Relaxed structures: P63/mmc RhTe(10-11) on P63/mmc Ta2AlC(0001)

4 cells of RhTe(10-11) on 13 of Ta2AlC(0001), with [1-210] along [5-4-10]; the film is strained by +4.4% and −5.0% in the plane and +0.8% along its normal. The learned potential PET-MAD placed the film on the substrate, for up to three pairs of terminations. DFT then relaxed up to 6 Å on each side of the interface, with the rest of the substrate held and the rest of the film rigid, and the same atoms of each slab alone.

The interface (26 Al, 26 C, 32 Rh, 52 Ta and 32 Te atoms), relaxed in r2SCAN+rVV10:
168
Lattice="-1.5339 7.9705 0 -12.2714 -5.3137 0 0 0 38.4" pbc="T T F"
Al -12.271 -3.548 7.155
Al -9.203 -3.548 7.155
Al -10.737 -0.891 7.155
Al -7.669 -0.891 7.155
Al -4.601 -0.891 7.155
Al -12.271 1.766 7.155
Al -9.203 1.766 7.155
Al -6.135 1.766 7.155
Al -3.067 1.766 7.155
Al -7.669 4.423 7.155
Al -4.601 4.423 7.155
Al -1.534 4.423 7.155
Al -3.067 7.08 7.155
Ta -10.739 -4.427 9.38
Ta -12.273 -1.77 9.38
Ta -9.205 -1.77 9.38
Ta -6.137 -1.77 9.38
Ta -10.739 0.887 9.38
Ta -7.671 0.887 9.38
Ta -4.603 0.887 9.38
Ta -1.535 0.887 9.38
Ta -9.205 3.543 9.38
Ta -6.137 3.543 9.38
Ta -3.069 3.543 9.38
Ta -4.603 6.2 9.38
Ta -1.535 6.2 9.38
C -10.737 -2.657 10.633
C -7.669 -2.657 10.633
C -12.271 0 10.633
C -9.203 0 10.633
C -6.135 0 10.633
C -3.067 0 10.633
C 0.001 0 10.633
C -10.737 2.657 10.633
C -7.669 2.657 10.633
C -4.601 2.657 10.633
C -1.533 2.657 10.633
C -6.135 5.314 10.633
C -3.067 5.314 10.633
Ta -12.271 -3.542 11.901
Ta -9.204 -3.542 11.901
Ta -10.738 -0.886 11.901
Ta -7.67 -0.886 11.901
Ta -4.602 -0.886 11.901
Ta -12.271 1.771 11.901
Ta -9.204 1.771 11.901
Ta -6.136 1.771 11.901
Ta -3.068 1.771 11.901
Ta -7.67 4.428 11.901
Ta -4.602 4.428 11.901
Ta -1.534 4.428 11.901
Ta -3.068 7.085 11.901
Al -10.738 -4.428 14.12
Al -12.271 -1.771 14.12
Al -9.204 -1.771 14.12
Al -6.136 -1.771 14.12
Al -10.738 0.886 14.12
Al -7.67 0.886 14.12
Al -4.602 0.886 14.12
Al -1.534 0.886 14.12
Al -9.204 3.542 14.12
Al -6.136 3.542 14.12
Al -3.068 3.542 14.12
Al -4.602 6.199 14.12
Al -1.534 6.199 14.12
Ta -9.207 -3.561 16.323
Ta -12.272 -3.526 16.34
Ta -7.667 -0.896 16.333
Ta -12.273 1.749 16.32
Ta -9.193 1.749 16.325
Ta -7.654 4.419 16.336
Ta -3.087 7.086 16.33
Ta -10.733 -0.904 16.365
Ta -4.611 -0.861 16.365
Ta -6.114 1.779 16.376
Ta -3.082 1.788 16.38
Ta -4.593 4.429 16.352
Ta -1.53 4.423 16.368
C -0.001 0.009 17.524
C -10.709 -2.674 17.631
C -7.655 -2.691 17.559
C -12.294 -0.012 17.609
C -9.211 -0.028 17.608
C -6.116 0.042 17.642
C -3.096 0.015 17.634
C -10.731 2.614 17.57
C -7.645 2.632 17.602
C -1.535 2.658 17.639
C -6.134 5.327 17.603
C -3.041 5.314 17.624
C -4.587 2.676 17.658
Ta -10.726 -4.455 18.809
Ta -6.127 -1.748 18.826
Ta -10.772 0.838 18.82
Ta -7.686 0.862 18.831
Ta -1.498 0.863 18.791
Ta -9.195 3.506 18.787
Ta -4.593 6.217 18.833
Ta -12.249 -1.78 18.885
Ta -9.127 -1.828 18.871
Ta -6.114 3.568 18.887
Ta -3.059 3.567 18.891
Ta -1.523 6.276 18.859
Ta -4.571 0.938 18.996
Rh -4.667 -1.376 20.846
Rh -8.281 4.744 20.836
Rh -10.394 -0.952 20.906
Rh -13.089 -0.326 20.927
Rh -7.08 2.21 20.931
Rh -12.227 -4.254 20.956
Rh -9.391 -3.998 20.969
Rh -4.49 2.938 21.147
Te -9.562 1.709 21.267
Te -3.334 5.406 21.296
Te -2.551 1.157 21.429
Te -8.274 -1.741 22.149
Te -5.689 0.559 22.305
Te -12.662 1.904 22.387
Te -12.09 -2.194 22.509
Te -6.316 4.468 22.481
Rh -2.389 3.519 22.974
Rh -1.391 -0.572 23.117
Rh -8.156 0.638 23.264
Rh -8.803 4.286 23.677
Te -3.351 -1.19 24.792
Te -10.251 0.084 24.831
Te -4.099 2.732 24.805
Te -9.552 -3.933 24.858
Rh -5.582 0.542 24.953
Rh -12.486 1.823 25.045
Rh -11.682 -2.145 25.084
Rh -6.283 4.537 25.122
Te -1.512 4.848 25.216
Te -0.719 0.888 25.328
Te -7.669 2.308 25.263
Te -6.809 -1.737 25.433
Rh -9.263 -1.89 26.536
Rh -3.127 0.766 26.536
Rh -10.03 2.095 26.536
Rh -3.894 4.752 26.536
Te -11.605 -2.13 27.831
Te -5.469 0.527 27.831
Te -12.372 1.855 27.831
Te -6.236 4.512 27.831
Rh -6.91 -1.659 28.093
Rh -0.774 0.998 28.093
Rh -7.677 2.327 28.093
Rh -1.541 4.983 28.093
Te -9.055 0.13 28.202
Te -2.92 2.787 28.202
Te -9.822 4.116 28.202
Te -3.687 6.772 28.202
Rh -10.584 -4.074 29.523
Rh -4.448 -1.418 29.523
Rh -11.35 -0.089 29.523
Rh -5.215 2.568 29.523
Rh -8.835 0.17 30.744
Rh -2.7 2.827 30.744
Rh -9.603 4.155 30.744
Rh -3.467 6.812 30.744
Te -6.813 -1.542 30.814
Te -0.677 1.115 30.814
Te -7.58 2.443 30.814
Te -1.444 5.1 30.814
Te -10.154 -2.061 31.262
Te -4.018 0.596 31.262
Te -10.921 1.924 31.262
Te -4.785 4.581 31.262

The strained slab of P63/mmc RhTe(10-11) alone (32 Rh and 32 Te atoms), relaxed in r2SCAN+rVV10:
64
Lattice="-1.5339 7.9705 0 -12.2714 -5.3137 0 0 0 23.04" pbc="T T F"
Te -11.217 -2.067 6.614
Te -5.081 0.592 6.614
Te -11.984 1.919 6.614
Te -5.849 4.577 6.615
Te -7.885 -1.447 6.851
Te -1.749 1.21 6.85
Te -8.652 2.538 6.851
Te -2.517 5.196 6.85
Rh -9.134 -3.64 7.274
Rh -2.999 -0.982 7.273
Rh -9.902 0.345 7.274
Rh -3.766 3.003 7.273
Rh -11.666 -4.232 8.129
Rh -5.53 -1.573 8.129
Rh -12.433 -0.247 8.128
Rh -6.297 2.412 8.129
Rh -7.743 0.064 9.004
Rh -1.606 2.72 9.004
Rh -8.509 4.049 9.004
Rh -2.374 6.705 9.004
Te -9.456 -3.893 9.836
Te -3.321 -1.236 9.836
Te -10.223 0.092 9.836
Te -4.087 2.749 9.836
Rh -11.587 -2.095 10.332
Rh -5.451 0.563 10.332
Rh -12.354 1.89 10.331
Rh -6.218 4.548 10.332
Te -6.761 -1.758 10.545
Te -0.625 0.898 10.545
Te -7.528 2.227 10.545
Te -1.392 4.883 10.545
Rh -9.179 -1.955 11.68
Rh -3.043 0.701 11.68
Rh -9.946 2.03 11.68
Rh -3.81 4.687 11.68
Te -11.521 -2.195 12.974
Te -5.385 0.462 12.974
Te -12.288 1.79 12.974
Te -6.152 4.447 12.974
Rh -6.826 -1.724 13.236
Rh -0.691 0.933 13.236
Rh -7.593 2.262 13.236
Rh -1.458 4.919 13.236
Te -8.972 0.065 13.345
Te -2.836 2.722 13.345
Te -9.739 4.051 13.345
Te -3.603 6.707 13.345
Rh -10.5 -4.139 14.666
Rh -4.364 -1.482 14.666
Rh -11.267 -0.154 14.666
Rh -5.131 2.503 14.666
Rh -8.752 0.105 15.887
Rh -2.616 2.762 15.887
Rh -9.519 4.09 15.887
Rh -3.383 6.747 15.887
Te -6.729 -1.607 15.957
Te -0.594 1.05 15.957
Te -7.496 2.378 15.957
Te -1.361 5.035 15.957
Te -10.07 -2.126 16.405
Te -3.935 0.531 16.405
Te -10.837 1.859 16.405
Te -4.702 4.516 16.405

The interface (26 Al, 26 C, 32 Rh, 52 Ta and 32 Te atoms), relaxed in r2SCAN+rVV10:
168
Lattice="-1.5339 7.9705 0 -12.2714 -5.3137 0 0 0 38.4" pbc="T T F"
Al -12.271 -3.548 7.335
Al -9.203 -3.548 7.335
Al -10.737 -0.891 7.335
Al -7.669 -0.891 7.335
Al -4.601 -0.891 7.335
Al -12.271 1.766 7.335
Al -9.203 1.766 7.335
Al -6.135 1.766 7.335
Al -3.067 1.766 7.335
Al -7.669 4.423 7.335
Al -4.601 4.423 7.335
Al -1.534 4.423 7.335
Al -3.067 7.08 7.335
Ta -10.739 -4.427 9.561
Ta -12.273 -1.77 9.561
Ta -9.205 -1.77 9.561
Ta -6.137 -1.77 9.561
Ta -10.739 0.887 9.561
Ta -7.671 0.887 9.561
Ta -4.603 0.887 9.561
Ta -1.535 0.887 9.561
Ta -9.205 3.543 9.561
Ta -6.137 3.543 9.561
Ta -3.069 3.543 9.561
Ta -4.603 6.2 9.561
Ta -1.535 6.2 9.561
C -10.737 -2.657 10.813
C -7.669 -2.657 10.813
C -12.271 0 10.813
C -9.203 0 10.813
C -6.135 0 10.813
C -3.067 0 10.813
C 0.001 0 10.813
C -10.737 2.657 10.813
C -7.669 2.657 10.813
C -4.601 2.657 10.813
C -1.533 2.657 10.813
C -6.135 5.314 10.813
C -3.067 5.314 10.813
Ta -12.271 -3.542 12.081
Ta -9.204 -3.542 12.081
Ta -10.738 -0.886 12.081
Ta -7.67 -0.886 12.081
Ta -4.602 -0.886 12.081
Ta -12.271 1.771 12.081
Ta -9.204 1.771 12.081
Ta -6.136 1.771 12.081
Ta -3.068 1.771 12.081
Ta -7.67 4.428 12.081
Ta -4.602 4.428 12.081
Ta -1.534 4.428 12.081
Ta -3.068 7.085 12.081
Al -10.738 -4.428 14.3
Al -12.271 -1.771 14.3
Al -9.204 -1.771 14.3
Al -6.136 -1.771 14.3
Al -10.738 0.886 14.3
Al -7.67 0.886 14.3
Al -4.602 0.886 14.3
Al -1.534 0.886 14.3
Al -9.204 3.542 14.3
Al -6.136 3.542 14.3
Al -3.068 3.542 14.3
Al -4.602 6.199 14.3
Al -1.534 6.199 14.3
Ta -12.277 -3.548 16.517
Ta -9.205 -3.528 16.504
Ta -10.751 -0.894 16.5
Ta -7.661 -0.872 16.521
Ta -4.604 -0.885 16.545
Ta -12.29 1.778 16.497
Ta -9.196 1.783 16.509
Ta -3.092 1.771 16.543
Ta -1.548 4.416 16.525
Ta -3.071 7.078 16.514
Ta -6.137 1.79 16.563
Ta -7.655 4.438 16.551
Ta -4.616 4.415 16.562
C -9.214 0.027 17.744
C -10.744 2.668 17.736
C -10.748 -2.661 17.771
C -7.669 -2.644 17.798
C -12.295 -0.024 17.753
C -6.149 0.025 17.819
C -3.063 -0.013 17.788
C -1.535 2.646 17.781
C -7.648 2.666 17.806
C -6.13 5.303 17.848
C -3.06 5.316 17.796
C -1.537 7.959 17.772
C -4.61 2.669 17.867
Ta -10.777 0.889 18.913
Ta -10.726 -4.445 19.011
Ta -12.275 -1.798 19.029
Ta -9.205 -1.721 18.964
Ta -6.143 -1.747 19.019
Ta -1.52 0.905 19.015
Ta -9.204 3.524 18.982
Ta -3.036 3.559 19.049
Ta -4.562 6.219 19.023
Ta -1.52 6.205 19.049
Ta -7.72 0.907 19.069
Ta -4.619 0.862 19.052
Ta -6.183 3.546 19.184
Te -9.079 -3.379 21.208
Rh -7.776 -1.052 21.325
Te -3.06 -0.167 21.372
Te -9.785 0.909 21.411
Rh -1.594 2.012 21.432
Rh -8.074 2.839 21.404
Rh -2.61 5.797 21.403
Te -6.192 1.062 21.506
Te -13.459 2.791 21.502
Te -4.1 3.659 21.523
Te -7.093 5.245 21.566
Te -12.649 -0.991 21.659
Rh -11.017 2.826 23.101
Rh -4.973 5.784 23.119
Rh -10.254 -0.912 23.174
Rh -4.11 1.673 23.237
Te -7.834 -0.905 24.201
Te -8.613 3.08 24.237
Te -1.698 1.827 24.28
Te -2.563 5.845 24.293
Rh -6.511 1.333 24.612
Rh -13.33 2.678 24.642
Rh -7.263 5.304 24.615
Rh -12.551 -1.348 24.665
Te -10.472 -3.057 24.788
Te -5.175 3.607 24.848
Te -4.408 -0.385 24.869
Te -11.277 0.917 24.854
Rh -2.025 -0.221 25.99
Rh -2.789 3.787 25.976
Rh -8.168 -2.796 26.061
Rh -8.948 1.181 26.065
Te -12.702 -1.263 27.229
Te -6.566 1.394 27.229
Te -13.469 2.722 27.229
Te -7.333 5.379 27.229
Rh -10.531 -2.96 27.52
Rh -4.395 -0.303 27.52
Rh -11.297 1.026 27.52
Rh -5.162 3.682 27.52
Te -9.166 -0.778 27.888
Te -3.03 1.879 27.888
Te -9.933 3.207 27.888
Te -3.797 5.864 27.888
Rh -6.692 -0.714 28.815
Rh -0.556 1.943 28.815
Rh -7.459 3.271 28.815
Rh -1.323 5.928 28.815
Rh -11.417 -1.057 29.623
Rh -5.282 1.6 29.623
Rh -12.184 2.929 29.623
Rh -6.048 5.586 29.623
Rh -8.888 -0.537 30.466
Rh -2.753 2.12 30.466
Rh -9.655 3.449 30.466
Rh -3.52 6.105 30.466
Te -6.876 -2.314 30.928
Te -0.74 0.343 30.928
Te -7.643 1.671 30.928
Te -1.507 4.328 30.928
Te -10.2 -2.883 31.106
Te -4.064 -0.227 31.106
Te -10.967 1.102 31.106
Te -4.831 3.759 31.106

The strained slab of P63/mmc RhTe(10-11) alone (32 Rh and 32 Te atoms), relaxed in r2SCAN+rVV10:
64
Lattice="-1.5339 7.9705 0 -12.2714 -5.3137 0 0 0 23.04" pbc="T T F"
Te -8.978 -2.944 6.697
Te -2.848 -0.272 6.696
Te -9.746 1.042 6.698
Te -3.614 3.712 6.695
Te -11.785 -5.056 6.946
Te -12.552 -1.07 6.946
Te -5.651 -2.409 6.96
Te -6.418 1.576 6.96
Rh -7.691 -0.698 7.291
Rh -1.553 1.969 7.282
Rh -8.457 3.287 7.291
Rh -2.321 5.954 7.282
Rh -4.12 1.697 8.443
Rh -4.887 5.683 8.444
Rh -10.259 -0.954 8.455
Rh -11.026 3.03 8.454
Rh -12.069 -5.11 9.655
Rh -5.918 -2.478 9.677
Rh -12.836 -1.126 9.655
Rh -6.686 1.507 9.675
Te -7.978 -0.781 9.778
Te -1.846 1.89 9.771
Te -8.745 3.204 9.778
Te -2.613 5.875 9.771
Te -10.503 -3.044 10.08
Te -4.365 -0.386 10.077
Te -11.271 0.942 10.08
Te -5.132 3.599 10.077
Rh -8.126 -2.848 11.433
Rh -1.987 -0.185 11.431
Rh -8.893 1.137 11.433
Rh -2.754 3.8 11.431
Te -12.663 -1.295 12.521
Te -6.527 1.361 12.521
Te -13.43 2.69 12.521
Te -7.294 5.347 12.521
Rh -10.491 -2.992 12.813
Rh -4.356 -0.335 12.813
Rh -11.258 0.994 12.813
Rh -5.123 3.65 12.813
Te -9.127 -0.81 13.181
Te -2.991 1.847 13.181
Te -9.894 3.175 13.181
Te -3.758 5.832 13.181
Rh -6.653 -0.746 14.107
Rh -0.517 1.911 14.107
Rh -7.42 3.239 14.107
Rh -1.284 5.896 14.107
Rh -11.378 -1.089 14.915
Rh -5.242 1.568 14.915
Rh -12.145 2.897 14.915
Rh -6.009 5.553 14.915
Rh -8.849 -0.569 15.759
Rh -2.713 2.088 15.759
Rh -9.616 3.417 15.759
Rh -3.481 6.073 15.759
Te -6.837 -2.346 16.22
Te -0.701 0.311 16.22
Te -7.604 1.639 16.22
Te -1.468 4.296 16.22
Te -10.16 -2.915 16.399
Te -4.025 -0.259 16.399
Te -10.927 1.07 16.399
Te -4.792 3.727 16.399

The interface (26 Al, 26 C, 32 Rh, 52 Ta and 32 Te atoms), relaxed in r2SCAN+rVV10:
168
Lattice="-1.5339 7.9705 0 -12.2714 -5.3137 0 0 0 38.4" pbc="T T F"
Ta -12.267 -3.541 7.315
Ta -9.199 -3.541 7.315
Ta -10.733 -0.884 7.315
Ta -7.665 -0.884 7.315
Ta -4.597 -0.884 7.315
Ta -12.267 1.773 7.315
Ta -9.199 1.773 7.315
Ta -6.131 1.773 7.315
Ta -3.064 1.773 7.315
Ta -7.665 4.43 7.315
Ta -4.597 4.43 7.315
Ta -1.53 4.43 7.315
Ta -3.064 7.086 7.315
C -10.732 -2.656 8.597
C -7.664 -2.656 8.597
C -12.266 0 8.597
C -9.198 0 8.597
C -6.13 0 8.597
C -3.062 0 8.597
C -13.8 2.657 8.597
C -10.732 2.657 8.597
C -7.664 2.657 8.597
C -4.596 2.657 8.597
C -1.529 2.657 8.597
C -6.13 5.314 8.597
C -3.062 5.314 8.597
Ta -10.734 -4.427 9.858
Ta -12.268 -1.771 9.858
Ta -9.2 -1.771 9.858
Ta -6.132 -1.771 9.858
Ta -10.734 0.886 9.858
Ta -7.666 0.886 9.858
Ta -4.598 0.886 9.858
Ta -1.53 0.886 9.858
Ta -9.2 3.543 9.858
Ta -6.132 3.543 9.858
Ta -3.064 3.543 9.858
Ta -4.598 6.2 9.858
Ta -1.53 6.2 9.858
Al -12.271 -3.542 12.065
Al -9.204 -3.542 12.065
Al -10.738 -0.886 12.065
Al -7.67 -0.886 12.065
Al -4.602 -0.886 12.065
Al -12.271 1.771 12.065
Al -9.204 1.771 12.065
Al -6.136 1.771 12.065
Al -3.068 1.771 12.065
Al -7.67 4.428 12.065
Al -4.602 4.428 12.065
Al -1.534 4.428 12.065
Al -3.068 7.085 12.065
Ta -1.526 6.186 14.247
Ta -10.723 -4.437 14.28
Ta -12.27 -1.807 14.269
Ta -9.174 -1.764 14.303
Ta -6.135 -1.754 14.306
Ta -10.698 0.883 14.291
Ta -7.663 0.908 14.33
Ta -4.599 0.897 14.31
Ta -1.535 0.886 14.293
Ta -9.18 3.549 14.323
Ta -6.146 3.547 14.314
Ta -3.068 3.519 14.285
Ta -4.615 6.213 14.274
C -10.749 -2.682 15.505
C -12.26 -0.043 15.488
C -0.008 0 15.51
C -3.065 5.303 15.482
C -7.665 -2.639 15.585
C -9.195 0.018 15.597
C -6.136 0.024 15.575
C -3.073 0.035 15.568
C -10.715 2.646 15.551
C -1.517 2.625 15.559
C -7.689 2.667 15.622
C -4.58 2.658 15.57
C -6.151 5.337 15.552
Ta -10.745 -0.931 16.745
Ta -12.29 1.717 16.69
Ta -1.55 4.422 16.748
Ta -4.6 4.46 16.75
Ta -3.072 7.067 16.72
Ta -9.236 -3.555 16.784
Ta -4.61 -0.86 16.814
Ta -6.11 1.808 16.819
Ta -7.678 4.458 16.849
Ta -12.238 -3.587 16.86
Ta -7.671 -0.857 16.854
Ta -9.237 1.753 16.92
Ta -3.035 1.801 16.891
Al -5.906 3.638 18.941
Al -4.719 6.232 18.938
Al -1.475 6.186 18.919
Al -11.088 0.486 18.965
Al -11.883 2.97 19.02
Al -9.405 4.054 19.035
Al -10.372 -2.401 19.081
Al -1.575 0.503 19.072
Al -4.661 0.853 19.121
Al -0.744 3.291 19.066
Al -3.179 4.11 19.086
Al -6.159 -1.58 19.19
Rh -8.793 -0.515 19.176
Al -7.474 1.554 19.266
Rh -12.008 -3.806 20.366
Rh -9.797 2.059 20.381
Rh -2.553 2.225 20.519
Rh -7.62 4.068 20.545
Rh -3.087 6.393 20.762
Rh -6.209 0.196 21.048
Rh -12.427 1.08 20.99
Te -4.903 2.656 21.503
Te -10.441 -0.593 21.592
Te -4.033 -1.635 21.691
Te -11.431 3.51 21.857
Te -1.822 4.494 22.084
Te -7.226 -2.039 22.155
Te -1.329 0.576 22.3
Te -7.902 1.95 22.271
Rh -3.888 0.752 22.916
Rh -4.261 4.628 23.215
Rh -10.32 1.485 23.308
Rh -9.504 -2.359 23.42
Te -11.844 -2.518 24.675
Te -5.698 0.121 24.686
Te -12.614 1.409 24.67
Te -6.417 4.138 24.687
Rh -7.024 -2.149 24.805
Rh -1.8 4.521 24.819
Rh -1.019 0.631 24.91
Rh -7.856 1.937 24.931
Te -9.252 -0.301 25.134
Te -3.124 2.292 25.076
Te -9.971 3.635 25.164
Te -3.805 6.318 25.22
Rh -10.852 -4.486 26.368
Rh -4.716 -1.829 26.368
Rh -11.619 -0.5 26.368
Rh -5.483 2.156 26.368
Te -7.058 -2.068 27.663
Te -0.923 0.589 27.663
Te -7.825 1.917 27.663
Te -1.69 4.574 27.663
Rh -9.266 -0.269 27.924
Rh -3.131 2.388 27.924
Rh -10.033 3.717 27.924
Rh -3.897 6.373 27.924
Te -10.645 -2.465 28.033
Te -4.509 0.192 28.033
Te -11.412 1.52 28.033
Te -5.276 4.177 28.033
Rh -6.804 -0.028 29.355
Rh -0.668 2.629 29.355
Rh -7.571 3.958 29.355
Rh -1.435 6.615 29.355
Rh -10.425 -2.425 30.576
Te -9.169 -0.152 30.646
Rh -4.289 0.231 30.576
Rh -11.192 1.56 30.576
Te -3.034 2.505 30.646
Te -9.936 3.833 30.646
Rh -5.056 4.217 30.576
Te -3.801 6.49 30.646
Te -11.743 -4.656 31.094
Te -5.607 -2 31.094
Te -12.51 -0.671 31.094
Te -6.375 1.986 31.094
